Relaxed structures from a DFT study of interstitial Co inside the layer in free-standing monolayer 2H-WSe2

They can include metastable forms and reference structures, such as a clean host or a free molecule. Learned potentials proposed many of the starting structures, and made any amorphous part.

A slab (CoSe72W36, charge +2, net moment 1 μB), relaxed in r2SCAN+rVV10:
109
Lattice="19.7951 0 0 -9.8975 17.143 0 0 0 19" pbc="T T F"
Se 0.001 2.125 7.695
Se 3.316 1.936 7.836
Se 16.48 1.936 7.836
Se -1.671 4.826 7.847
Se 1.672 4.827 7.847
Se -6.47 13.245 7.756
Se 6.472 13.245 7.756
Se -8.223 16.227 7.816
Se -4.919 16.183 7.85
Se 4.921 16.183 7.85
Se 8.224 16.227 7.817
Se 6.61 1.906 7.861
Se 9.898 1.905 7.861
Se 13.186 1.906 7.861
Se 4.962 4.774 7.853
Se 8.253 4.756 7.861
Se 11.543 4.756 7.861
Se 14.835 4.773 7.853
Se -3.297 7.633 7.855
Se 0.001 7.644 7.855
Se 3.298 7.633 7.855
Se 6.597 7.606 7.861
Se 9.898 7.602 7.869
Se 13.199 7.606 7.862
Se -4.928 10.444 7.872
Se 4.929 10.444 7.872
Se 8.237 10.449 7.871
Se 11.56 10.448 7.871
Se -1.643 10.478 7.862
Se 1.644 10.478 7.862
Se -3.264 13.327 7.87
Se 0.001 13.329 7.86
Se 3.265 13.328 7.87
Se 9.899 13.299 7.892
Se -1.637 16.191 7.859
Se 1.639 16.191 7.859
Co 9.899 15.291 9.278
W 0.001 0.421 9.436
W 3.337 0.025 9.49
W 9.898 0.004 9.532
W 16.459 0.025 9.49
W -1.643 2.903 9.494
W 1.643 2.903 9.494
W 4.952 2.87 9.517
W 8.253 2.856 9.53
W 11.543 2.856 9.53
W 14.845 2.869 9.518
W 0.001 5.744 9.517
W 3.318 5.74 9.523
W 6.605 5.707 9.53
W 9.898 5.701 9.533
W 13.191 5.707 9.53
W 16.478 5.74 9.523
W 4.944 8.548 9.534
W 14.853 8.547 9.534
W -1.649 8.578 9.531
W 1.65 8.578 9.531
W 8.24 8.551 9.534
W 11.556 8.551 9.534
W -6.575 11.416 9.536
W -3.284 11.419 9.534
W 0.001 11.43 9.534
W 3.285 11.419 9.534
W 6.577 11.417 9.535
W 9.898 11.367 9.544
W -7.948 14.073 9.525
W 7.95 14.073 9.524
W -4.942 14.265 9.525
W -1.628 14.292 9.533
W 1.629 14.292 9.533
W 4.943 14.265 9.525
W -3.289 17.137 9.525
W 3.29 17.137 9.525
Se 9.898 13.298 11.138
Se -8.285 16.182 11.051
Se 8.287 16.183 11.051
Se 3.292 1.916 11.166
Se 6.598 1.906 11.188
Se 9.898 1.906 11.201
Se 13.199 1.906 11.188
Se 16.504 1.916 11.166
Se -1.663 4.799 11.177
Se 1.664 4.799 11.177
Se 4.953 4.763 11.195
Se 8.25 4.753 11.202
Se 11.546 4.753 11.202
Se 14.844 4.763 11.195
Se -3.293 7.622 11.205
Se 0.001 7.629 11.198
Se 3.294 7.622 11.205
Se 6.596 7.601 11.205
Se 9.898 7.6 11.199
Se 13.2 7.601 11.205
Se -4.927 10.444 11.199
Se 4.928 10.444 11.199
Se 8.236 10.444 11.204
Se 11.56 10.444 11.205
Se -1.642 10.475 11.205
Se 1.644 10.475 11.205
Se -3.27 13.334 11.193
Se 0.001 13.331 11.208
Se 3.271 13.334 11.193
Se -4.95 16.194 11.18
Se -1.645 16.195 11.202
Se 1.646 16.195 11.202
Se 4.951 16.194 11.18
Se 0.001 2.06 11.254
Se -6.477 13.259 11.305
Se 6.479 13.259 11.305

A slab (CoSe72W36, charge +2, net moment 3 μB), relaxed in r2SCAN+rVV10:
109
Lattice="19.7951 0 0 -9.8975 17.143 0 0 0 19" pbc="T T F"
Se 0.001 2.083 7.722
Se -6.444 13.245 7.722
Se 6.445 13.245 7.722
Se 3.306 1.924 7.834
Se 6.605 1.908 7.837
Se 9.898 1.909 7.831
Se 13.191 1.908 7.837
Se 16.491 1.924 7.834
Se -1.666 4.806 7.836
Se 1.667 4.806 7.836
Se 4.959 4.768 7.83
Se 8.252 4.76 7.831
Se 11.544 4.76 7.831
Se 14.838 4.768 7.83
Se -3.293 7.622 7.825
Se 0.001 7.631 7.828
Se 3.294 7.622 7.825
Se 6.598 7.608 7.83
Se 9.898 7.612 7.837
Se 13.198 7.608 7.83
Se -4.918 10.439 7.836
Se 4.92 10.44 7.836
Se -1.639 10.47 7.828
Se 1.64 10.47 7.828
Se 8.235 10.462 7.834
Se 11.561 10.462 7.834
Se -3.252 13.326 7.836
Se 0.001 13.327 7.825
Se 3.253 13.326 7.836
Se -4.929 16.186 7.834
Se -1.639 16.195 7.83
Se 1.64 16.195 7.83
Se 4.93 16.186 7.835
Se 9.898 13.327 7.886
Se -8.241 16.194 7.887
Se 8.242 16.194 7.887
W 3.343 0.025 9.5
W 9.898 0.008 9.501
W 16.454 0.024 9.5
W 0.001 0.404 9.5
W -1.637 2.896 9.5
W 1.638 2.896 9.5
W 4.952 2.87 9.5
W 8.254 2.86 9.501
W 11.542 2.86 9.501
W 14.845 2.869 9.501
W 0.001 5.74 9.5
W 3.318 5.735 9.501
W 6.606 5.71 9.501
W 9.898 5.708 9.501
W 13.191 5.71 9.501
W 16.478 5.735 9.5
W 4.94 8.545 9.501
W 14.856 8.545 9.5
W -1.647 8.573 9.5
W 1.648 8.573 9.501
W 8.239 8.563 9.501
W 11.557 8.563 9.5
W -6.558 11.42 9.5
W -3.276 11.416 9.5
W 0.001 11.426 9.5
W 3.277 11.416 9.501
W 6.559 11.42 9.5
W 9.898 11.38 9.5
W -7.898 14.084 9.5
W 7.899 14.085 9.5
W -4.921 14.256 9.5
W -1.622 14.291 9.5
W 1.623 14.291 9.501
W 4.922 14.256 9.5
Co 9.898 15.238 9.496
W -3.287 17.139 9.5
W 3.288 17.139 9.501
Se 9.898 13.328 11.112
Se -8.242 16.194 11.111
Se 8.244 16.193 11.111
Se 3.305 1.923 11.166
Se 6.605 1.908 11.164
Se 9.898 1.909 11.171
Se 13.191 1.908 11.164
Se 16.491 1.923 11.166
Se -1.666 4.806 11.165
Se 1.667 4.806 11.165
Se 4.958 4.768 11.171
Se 8.252 4.76 11.171
Se 11.544 4.76 11.171
Se 14.838 4.768 11.171
Se -3.293 7.622 11.176
Se 0 7.631 11.173
Se 3.294 7.622 11.176
Se 6.598 7.608 11.171
Se 9.898 7.612 11.164
Se 13.198 7.608 11.171
Se -4.919 10.44 11.165
Se 4.92 10.44 11.165
Se -1.639 10.47 11.173
Se 1.64 10.47 11.173
Se 8.235 10.463 11.166
Se 11.561 10.462 11.166
Se -3.252 13.326 11.165
Se 0 13.327 11.176
Se 3.253 13.326 11.165
Se -4.929 16.186 11.166
Se -1.639 16.195 11.171
Se 1.64 16.195 11.171
Se 4.931 16.186 11.166
Se 0.001 2.082 11.278
Se -6.444 13.245 11.278
Se 6.445 13.245 11.278

A slab (CoSe72W36, net moment 1 μB), relaxed in r2SCAN+rVV10:
109
Lattice="19.7951 0 0 -9.8975 17.143 0 0 0 19" pbc="T T F"
Se 0.167 2 7.71
Se 16.32 2.102 7.691
Se 8.331 15.94 7.692
Se -1.639 4.936 7.81
Se -8.092 16.112 7.81
Se 4.796 16.101 7.791
Se 3.368 1.906 7.909
Se 13.124 1.903 7.901
Se 1.685 4.821 7.909
Se 14.806 4.832 7.914
Se -3.311 7.672 7.942
Se 0.015 7.674 7.939
Se -6.558 13.296 7.943
Se 3.257 13.292 7.934
Se 6.561 13.27 7.902
Se 9.939 13.263 7.915
Se -4.893 16.176 7.939
Se 1.593 16.175 7.934
Se 6.621 1.906 7.955
Se 9.875 1.907 7.954
Se 4.97 4.774 7.955
Se 8.25 4.768 7.972
Se 11.529 4.776 7.96
Se 3.312 7.637 7.956
Se 6.605 7.617 7.972
Se 9.896 7.618 7.976
Se 13.184 7.64 7.962
Se -4.942 10.48 7.963
Se -1.65 10.491 7.959
Se 1.642 10.479 7.957
Se 4.94 10.455 7.954
Se 8.251 10.453 7.961
Se 11.559 10.455 7.962
Se -3.287 13.325 7.959
Se -0.015 13.324 7.955
Se -1.651 16.182 7.957
Co 18.071 0.909 8.419
W -1.615 3.065 9.422
W 6.403 17.029 9.403
W -9.7 17.068 9.423
W 1.696 2.883 9.53
W 14.782 2.887 9.529
W 8.242 14.215 9.53
W 6.614 0.001 9.623
W 9.882 0.001 9.62
W 4.969 2.858 9.609
W 8.249 2.86 9.633
W 11.53 2.854 9.608
W -3.288 5.742 9.568
W -0.003 5.749 9.57
W 3.31 5.73 9.609
W 6.603 5.716 9.636
W 9.895 5.716 9.639
W 13.187 5.734 9.617
W -4.956 8.583 9.628
W -1.647 8.588 9.616
W 1.659 8.584 9.623
W 4.952 8.57 9.633
W 8.249 8.567 9.639
W 11.546 8.571 9.641
W -6.591 11.416 9.628
W -3.296 11.43 9.633
W -0.002 11.43 9.629
W 3.293 11.414 9.62
W 6.588 11.415 9.609
W 9.91 11.41 9.617
W -8.218 14.281 9.569
W -4.932 14.279 9.616
W -1.649 14.282 9.629
W 1.634 14.276 9.609
W 4.918 14.277 9.56
W -6.57 17.123 9.57
W 3.276 17.12 9.56
Se 16.526 1.884 11.022
Se 8.245 16.227 11.023
Se -0.017 1.895 11.058
Se 3.283 1.903 11.232
Se 13.213 1.893 11.232
Se 1.641 4.748 11.232
Se 14.861 4.746 11.234
Se -1.646 4.789 11.25
Se 6.597 13.353 11.232
Se 9.891 13.354 11.235
Se -8.222 16.18 11.25
Se 6.597 1.905 11.293
Se 9.901 1.903 11.291
Se 4.942 4.758 11.285
Se 8.248 4.761 11.305
Se 11.555 4.754 11.287
Se -3.297 7.615 11.269
Se 0.005 7.619 11.271
Se 3.299 7.617 11.293
Se 6.598 7.619 11.305
Se 9.897 7.618 11.309
Se 13.201 7.618 11.301
Se -4.945 10.478 11.301
Se -1.648 10.475 11.297
Se 1.649 10.478 11.296
Se 4.949 10.48 11.292
Se 8.245 10.486 11.288
Se 11.549 10.479 11.301
Se -6.601 13.336 11.27
Se -3.299 13.335 11.297
Se 0.003 13.335 11.294
Se 3.302 13.333 11.262
Se -4.946 16.194 11.271
Se -1.648 16.189 11.295
Se 1.651 16.192 11.262
Se 4.918 16.172 11.253

A slab (CoSe72W36, net moment 1 μB), relaxed in r2SCAN+rVV10:
109
Lattice="19.7951 0 0 -9.8975 17.143 0 0 0 19" pbc="T T F"
Se 9.834 13.165 7.742
Se -8.134 16.33 7.742
Se 8.131 16.259 7.709
Se 0.009 2.116 7.767
Se 6.42 13.221 7.767
Se -6.47 13.26 7.811
Se 6.617 1.913 7.925
Se 9.901 1.907 7.929
Se 13.188 1.91 7.916
Se 3.333 1.96 7.894
Se 16.48 1.955 7.87
Se -1.662 4.827 7.906
Se 1.67 4.829 7.907
Se 4.962 4.78 7.922
Se 8.254 4.759 7.933
Se 11.548 4.759 7.929
Se 14.84 4.779 7.916
Se -3.295 7.631 7.924
Se -0.003 7.641 7.925
Se 3.29 7.625 7.925
Se 6.589 7.599 7.922
Se 9.9 7.6 7.925
Se 13.207 7.604 7.924
Se -4.919 10.447 7.922
Se 4.901 10.426 7.908
Se 8.218 10.421 7.894
Se 11.58 10.43 7.892
Se -1.644 10.474 7.929
Se 1.63 10.469 7.925
Se -3.259 13.323 7.922
Se -0.007 13.325 7.924
Se 3.237 13.312 7.906
Se -4.892 16.186 7.892
Se -1.631 16.19 7.924
Se 1.632 16.189 7.916
Se 4.898 16.18 7.87
Co 9.92 15.226 8.759
W 0.03 0.298 9.423
W 8.006 14.112 9.423
W 3.361 0.026 9.527
W 16.46 0.021 9.489
W -1.635 2.9 9.535
W 1.643 2.912 9.545
W 6.548 11.408 9.545
W 9.906 11.363 9.527
W -8.028 14.16 9.491
W 4.92 14.253 9.535
W 9.903 0.002 9.595
W 4.962 2.878 9.581
W 8.257 2.857 9.597
W 11.55 2.856 9.592
W 14.851 2.869 9.568
W -3.309 5.733 9.587
W 0.003 5.741 9.582
W 3.312 5.733 9.592
W 6.604 5.712 9.598
W 9.903 5.707 9.597
W 13.198 5.709 9.595
W -4.942 8.557 9.594
W -1.65 8.576 9.599
W 1.644 8.575 9.598
W 4.939 8.552 9.592
W 8.237 8.55 9.581
W 11.559 8.557 9.582
W -6.573 11.42 9.564
W -3.287 11.422 9.593
W -0.004 11.427 9.599
W 3.278 11.414 9.582
W -4.928 14.269 9.564
W -1.634 14.288 9.594
W 1.629 14.286 9.587
W -3.281 17.141 9.582
W 3.292 17.134 9.568
Se 8.305 16.158 10.982
Se 9.882 13.335 11.068
Se -8.256 16.204 11.068
Se 3.295 1.907 11.21
Se 13.214 1.896 11.239
Se 16.518 1.885 11.194
Se -1.654 4.773 11.234
Se 1.657 4.782 11.243
Se -4.945 10.466 11.249
Se 4.936 10.461 11.243
Se 8.244 10.479 11.211
Se 11.544 10.478 11.226
Se -3.288 13.336 11.249
Se 3.288 13.333 11.234
Se -4.951 16.194 11.226
Se 4.978 16.183 11.194
Se 6.599 1.904 11.251
Se 9.906 1.904 11.263
Se 0.004 1.984 11.251
Se 4.953 4.764 11.262
Se 8.254 4.759 11.265
Se 11.552 4.756 11.263
Se 14.851 4.754 11.254
Se -3.297 7.62 11.266
Se -0.002 7.624 11.265
Se 3.295 7.622 11.267
Se 6.599 7.615 11.262
Se 9.899 7.62 11.252
Se 13.197 7.613 11.26
Se -1.65 10.477 11.268
Se 1.645 10.477 11.265
Se -6.538 13.299 11.291
Se 0 13.332 11.266
Se 6.532 13.291 11.251
Se -1.643 16.194 11.26
Se 1.659 16.191 11.254

A slab (CoSe72W36, net moment 3 μB), relaxed in r2SCAN+rVV10:
109
Lattice="19.7951 0 0 -9.8975 17.143 0 0 0 19" pbc="T T F"
Se 8.243 15.729 7.532
Se 0.146 2.059 7.905
Se 16.353 2.058 7.903
Se -1.648 4.861 8.017
Se 6.537 13.246 8.033
Se 9.96 13.247 8.032
Se -8.15 16.167 7.984
Se 4.853 16.166 7.984
Co 18.149 0.64 8.137
Se 3.36 1.914 8.085
Se 6.618 1.914 8.12
Se 9.881 1.914 8.12
Se 13.139 1.913 8.084
Se 1.692 4.813 8.086
Se 4.97 4.774 8.124
Se 8.249 4.77 8.136
Se 11.529 4.775 8.123
Se 14.808 4.813 8.085
Se 3.312 7.632 8.117
Se 6.602 7.616 8.131
Se 9.896 7.616 8.131
Se 13.187 7.632 8.116
Se -3.306 7.651 8.094
Se 0.011 7.651 8.095
Se 8.249 10.449 8.107
Se -4.94 10.476 8.106
Se -1.648 10.485 8.106
Se 1.644 10.476 8.107
Se 4.935 10.451 8.103
Se 11.564 10.451 8.102
Se -6.563 13.315 8.083
Se -3.286 13.331 8.104
Se -0.011 13.33 8.104
Se 3.266 13.314 8.084
Se -4.909 16.19 8.095
Se -1.648 16.192 8.113
Se 1.612 16.19 8.094
W 0.182 0.027 9.638
W 16.32 0.026 9.634
W -1.649 2.937 9.611
W 8.249 14.215 9.608
W 1.69 2.882 9.724
W 14.809 2.881 9.722
W -3.297 5.731 9.734
W 0.001 5.731 9.735
W -8.236 14.3 9.7
W 4.939 14.299 9.7
W -6.582 17.132 9.736
W 3.285 17.133 9.736
W 6.611 0.005 9.78
W 9.888 0.005 9.779
W 4.966 2.863 9.78
W 8.249 2.863 9.798
W 11.533 2.863 9.779
W 3.314 5.732 9.78
W 6.603 5.72 9.801
W 9.896 5.72 9.801
W 13.185 5.731 9.779
W -4.95 8.579 9.776
W -1.648 8.58 9.766
W 1.654 8.579 9.777
W 4.951 8.573 9.791
W 8.249 8.57 9.793
W 11.548 8.573 9.79
W -6.592 11.422 9.765
W -3.296 11.431 9.775
W 0 11.431 9.775
W 3.296 11.422 9.766
W 6.585 11.412 9.755
W 9.913 11.413 9.754
W -4.934 14.286 9.76
W -1.648 14.285 9.778
W 1.638 14.286 9.761
Se 8.25 16.232 11.132
Se -0.019 1.922 11.293
Se 16.516 1.921 11.292
Se 3.291 1.9 11.413
Se 13.208 1.9 11.412
Se -1.649 4.744 11.375
Se 1.645 4.759 11.411
Se 14.854 4.758 11.41
Se -3.295 7.613 11.426
Se -0.002 7.613 11.426
Se -4.947 10.483 11.441
Se -1.648 10.476 11.44
Se 1.65 10.483 11.441
Se 4.948 10.491 11.443
Se 8.25 10.497 11.434
Se 11.55 10.491 11.442
Se -6.614 13.347 11.402
Se -3.301 13.335 11.44
Se 0.005 13.335 11.44
Se 3.317 13.347 11.402
Se 6.62 13.37 11.353
Se 9.878 13.37 11.353
Se -8.233 16.176 11.408
Se -4.95 16.191 11.425
Se -1.648 16.188 11.448
Se 1.654 16.191 11.425
Se 4.938 16.177 11.406
Se 6.599 1.903 11.456
Se 9.9 1.903 11.455
Se 4.946 4.763 11.456
Se 8.25 4.765 11.468
Se 11.553 4.763 11.455
Se 3.296 7.627 11.453
Se 6.599 7.628 11.464
Se 9.9 7.628 11.464
Se 13.202 7.627 11.452

A slab (CoSe72W36, net moment 1 μB), relaxed in r2SCAN+rVV10:
109
Lattice="19.7951 0 0 -9.8975 17.143 0 0 0 19" pbc="T T F"
Se 9.834 13.165 7.742
Se -8.133 16.33 7.742
Se 8.131 16.259 7.709
Se 0.009 2.116 7.767
Se 6.42 13.22 7.767
Se -6.469 13.259 7.811
Se 6.617 1.913 7.925
Se 9.901 1.906 7.929
Se 13.188 1.91 7.916
Se 3.332 1.959 7.894
Se 16.48 1.955 7.87
Se -1.662 4.827 7.906
Se 1.669 4.829 7.908
Se 4.962 4.78 7.923
Se 8.254 4.759 7.933
Se 11.548 4.758 7.929
Se 14.84 4.778 7.916
Se -3.295 7.63 7.924
Se -0.003 7.641 7.925
Se 3.29 7.625 7.925
Se 6.589 7.599 7.923
Se 9.9 7.6 7.925
Se 13.207 7.603 7.924
Se -4.919 10.447 7.922
Se 4.901 10.426 7.908
Se 8.217 10.421 7.894
Se 11.58 10.43 7.892
Se -1.644 10.473 7.929
Se 1.63 10.468 7.925
Se -3.259 13.323 7.922
Se -0.007 13.325 7.924
Se 3.237 13.312 7.906
Se -4.892 16.186 7.892
Se -1.631 16.19 7.924
Se 1.632 16.188 7.916
Se 4.897 16.18 7.87
Co 9.921 15.226 8.758
W 0.03 0.297 9.423
W 8.006 14.112 9.423
W 3.361 0.026 9.527
W 16.459 0.021 9.489
W -1.635 2.899 9.535
W 1.642 2.911 9.545
W 6.548 11.408 9.545
W 9.906 11.363 9.527
W -8.028 14.159 9.49
W 4.92 14.253 9.535
W 9.903 0.002 9.595
W 4.962 2.878 9.581
W 8.257 2.857 9.597
W 11.55 2.856 9.592
W 14.851 2.869 9.568
W -3.309 5.733 9.587
W 0.003 5.741 9.582
W 3.312 5.733 9.592
W 6.603 5.712 9.599
W 9.902 5.707 9.597
W 13.198 5.709 9.595
W -1.65 8.576 9.599
W 1.644 8.575 9.599
W 4.939 8.551 9.592
W 8.237 8.55 9.581
W 11.558 8.557 9.582
W 14.853 8.557 9.594
W -6.573 11.42 9.564
W -3.287 11.422 9.593
W -0.004 11.427 9.599
W 3.278 11.414 9.582
W -4.928 14.269 9.564
W -1.634 14.288 9.594
W 1.629 14.286 9.587
W -3.281 17.141 9.582
W 3.292 17.134 9.568
Se 8.304 16.158 10.982
Se 9.883 13.335 11.068
Se -8.256 16.203 11.068
Se 3.295 1.907 11.211
Se 13.213 1.895 11.239
Se 16.517 1.885 11.194
Se -1.655 4.773 11.234
Se 1.657 4.781 11.243
Se -4.945 10.466 11.249
Se 4.936 10.461 11.243
Se 8.244 10.479 11.21
Se 11.544 10.478 11.226
Se -3.288 13.336 11.249
Se 3.288 13.333 11.234
Se -4.951 16.193 11.226
Se 4.977 16.182 11.194
Se 6.599 1.904 11.252
Se 9.906 1.904 11.263
Se 0.004 1.984 11.251
Se 4.953 4.764 11.262
Se 8.254 4.759 11.265
Se 11.552 4.755 11.263
Se 14.851 4.754 11.254
Se -3.298 7.62 11.266
Se -0.002 7.623 11.265
Se 3.294 7.622 11.267
Se 6.599 7.615 11.262
Se 9.899 7.62 11.252
Se 13.197 7.612 11.26
Se -1.65 10.477 11.268
Se 1.645 10.477 11.265
Se -6.538 13.299 11.291
Se 0 13.332 11.266
Se 6.532 13.291 11.251
Se -1.643 16.194 11.26
Se 1.659 16.191 11.254

A slab (CoSe72W36, charge +1), relaxed in r2SCAN+rVV10:
109
Lattice="19.7951 0 0 -9.8975 17.143 0 0 0 19" pbc="T T F"
Se 0.012 2.103 7.715
Se 6.432 13.224 7.713
Se 8.185 16.227 7.739
Se 3.323 1.94 7.844
Se 16.485 1.942 7.825
Se 4.91 10.429 7.849
Se 8.23 10.439 7.843
Se -6.478 13.265 7.768
Se 3.244 13.319 7.85
Se 9.871 13.255 7.781
Se 4.911 16.183 7.825
Se -8.193 16.254 7.782
Se 6.614 1.909 7.862
Se 9.902 1.906 7.861
Se 13.19 1.909 7.857
Se -1.664 4.817 7.851
Se 1.671 4.819 7.85
Se 4.961 4.775 7.854
Se 8.256 4.758 7.861
Se 11.548 4.758 7.861
Se 14.84 4.775 7.854
Se -3.297 7.63 7.859
Se -0.004 7.637 7.858
Se 3.29 7.624 7.855
Se 6.593 7.602 7.854
Se 9.902 7.604 7.862
Se 13.204 7.607 7.861
Se 11.57 10.446 7.851
Se -4.929 10.451 7.871
Se -1.648 10.476 7.865
Se 1.632 10.471 7.858
Se -3.267 13.329 7.871
Se -0.008 13.326 7.859
Se -4.911 16.186 7.852
Se -1.635 16.191 7.861
Se 1.635 16.191 7.853
Co 9.885 15.247 9.04
W 0.031 0.357 9.431
W 7.954 14.082 9.428
W 3.352 0.027 9.5
W 6.616 -0.002 9.526
W 9.902 0.004 9.53
W 16.46 0.021 9.46
W -1.636 2.891 9.491
W 1.648 2.904 9.499
W 4.96 2.876 9.52
W 8.258 2.858 9.529
W 11.548 2.857 9.527
W 14.851 2.868 9.513
W 0.003 5.739 9.521
W 3.316 5.735 9.525
W 6.606 5.711 9.528
W 9.902 5.706 9.529
W 13.196 5.708 9.53
W 16.482 5.734 9.525
W 4.94 8.547 9.525
W -1.65 8.576 9.534
W 1.645 8.574 9.53
W 8.238 8.553 9.519
W 11.558 8.558 9.526
W 14.852 8.553 9.534
W -6.579 11.423 9.526
W -3.287 11.422 9.536
W -0.004 11.427 9.534
W 3.279 11.414 9.52
W 6.557 11.407 9.498
W 9.901 11.37 9.499
W -7.976 14.13 9.51
W -4.934 14.273 9.527
W -1.631 14.291 9.534
W 1.626 14.288 9.525
W 4.926 14.258 9.49
W 3.292 17.134 9.513
Se 8.305 16.157 10.975
Se 9.882 13.327 11.06
Se -8.249 16.207 11.062
Se 3.305 1.92 11.169
Se 6.604 1.91 11.19
Se 9.904 1.907 11.198
Se 13.206 1.9 11.18
Se 16.51 1.896 11.153
Se 0.006 2.026 11.241
Se -1.659 4.783 11.176
Se 1.664 4.793 11.183
Se 4.957 4.768 11.196
Se 8.254 4.759 11.198
Se 11.549 4.756 11.198
Se 14.847 4.758 11.194
Se -3.296 7.62 11.205
Se -0.001 7.625 11.2
Se 3.295 7.622 11.201
Se 6.598 7.61 11.196
Se 9.896 7.613 11.189
Se 13.197 7.607 11.201
Se 4.929 10.449 11.182
Se -4.937 10.454 11.196
Se -1.646 10.475 11.205
Se 1.644 10.475 11.199
Se 8.237 10.464 11.168
Se 11.546 10.464 11.185
Se -3.274 13.335 11.196
Se 0.001 13.33 11.204
Se 3.276 13.331 11.176
Se 6.497 13.269 11.239
Se -4.938 16.199 11.186
Se -1.639 16.196 11.201
Se 1.653 16.192 11.193
Se 4.963 16.182 11.153
Se -6.501 13.278 11.287

A slab (CoSe72W36, charge +1, net moment 2 μB), relaxed in r2SCAN+rVV10:
109
Lattice="19.7951 0 0 -9.8975 17.143 0 0 0 19" pbc="T T F"
Se 0 2.151 7.706
Se 3.318 1.949 7.842
Se 16.478 1.949 7.842
Se -6.469 13.237 7.778
Se 6.471 13.238 7.779
Se -8.19 16.267 7.757
Se 8.192 16.268 7.757
Se 6.61 1.906 7.878
Se 9.898 1.903 7.883
Se 13.187 1.906 7.878
Se -1.67 4.841 7.86
Se 1.672 4.841 7.86
Se 4.962 4.778 7.873
Se 8.253 4.756 7.886
Se 11.544 4.756 7.886
Se 14.835 4.778 7.873
Se -3.297 7.636 7.879
Se 3.298 7.636 7.879
Se 6.596 7.604 7.886
Se 9.898 7.601 7.891
Se 13.201 7.604 7.886
Se 0.001 7.651 7.877
Se -4.923 10.44 7.889
Se 4.925 10.441 7.889
Se 8.233 10.44 7.887
Se 11.565 10.44 7.887
Se -1.641 10.478 7.886
Se 1.643 10.478 7.886
Se -3.262 13.322 7.886
Se 0.001 13.328 7.882
Se 3.264 13.322 7.886
Se 9.899 13.25 7.851
Se -4.912 16.177 7.854
Se -1.636 16.189 7.879
Se 1.638 16.189 7.879
Se 4.914 16.177 7.854
Co 9.898 15.289 9.067
W 0.001 0.394 9.405
W 3.34 0.024 9.481
W 16.457 0.026 9.481
W -1.64 2.919 9.498
W 1.641 2.919 9.498
W 4.95 2.871 9.531
W 8.252 2.853 9.55
W 11.545 2.853 9.55
W 14.847 2.871 9.531
W -3.315 5.741 9.543
W 3.317 5.74 9.543
W 0.001 5.75 9.535
W -6.565 11.409 9.549
W 6.567 11.409 9.549
W -7.993 14.081 9.513
W 7.994 14.081 9.514
W -4.939 14.26 9.532
W 4.941 14.26 9.532
W -3.292 17.134 9.538
W 3.293 17.134 9.538
W 9.898 0.002 9.552
W 6.603 5.706 9.553
W 9.898 5.701 9.556
W 13.194 5.706 9.553
W 8.24 8.548 9.555
W 11.557 8.548 9.555
W -1.648 8.58 9.554
W 1.65 8.58 9.554
W 4.944 8.551 9.557
W 14.853 8.551 9.557
W -3.285 11.417 9.555
W 0.001 11.43 9.557
W 3.286 11.417 9.555
W 9.899 11.361 9.55
W -1.63 14.289 9.552
W 1.632 14.289 9.552
Se -8.296 16.184 11.011
Se 8.297 16.184 11.012
Se 9.899 13.289 11.143
Se 3.283 1.908 11.167
Se 6.591 1.901 11.203
Se 9.898 1.903 11.22
Se 13.206 1.901 11.203
Se 16.513 1.908 11.167
Se 0.001 2.043 11.234
Se -1.659 4.796 11.193
Se 1.661 4.796 11.194
Se 4.949 4.759 11.214
Se 8.249 4.75 11.222
Se 11.548 4.75 11.222
Se 14.847 4.759 11.214
Se -3.293 7.622 11.226
Se 0.001 7.63 11.22
Se 3.295 7.622 11.226
Se 6.596 7.601 11.226
Se 9.898 7.603 11.221
Se 13.2 7.601 11.226
Se -4.928 10.448 11.221
Se 4.93 10.448 11.221
Se 8.239 10.449 11.218
Se 11.558 10.449 11.218
Se -1.643 10.477 11.227
Se 1.645 10.477 11.227
Se -3.279 13.335 11.208
Se 0.001 13.333 11.227
Se 3.281 13.335 11.209
Se -4.964 16.193 11.185
Se -1.649 16.194 11.217
Se 1.651 16.195 11.217
Se 4.966 16.193 11.184
Se -6.498 13.268 11.293
Se 6.5 13.268 11.294
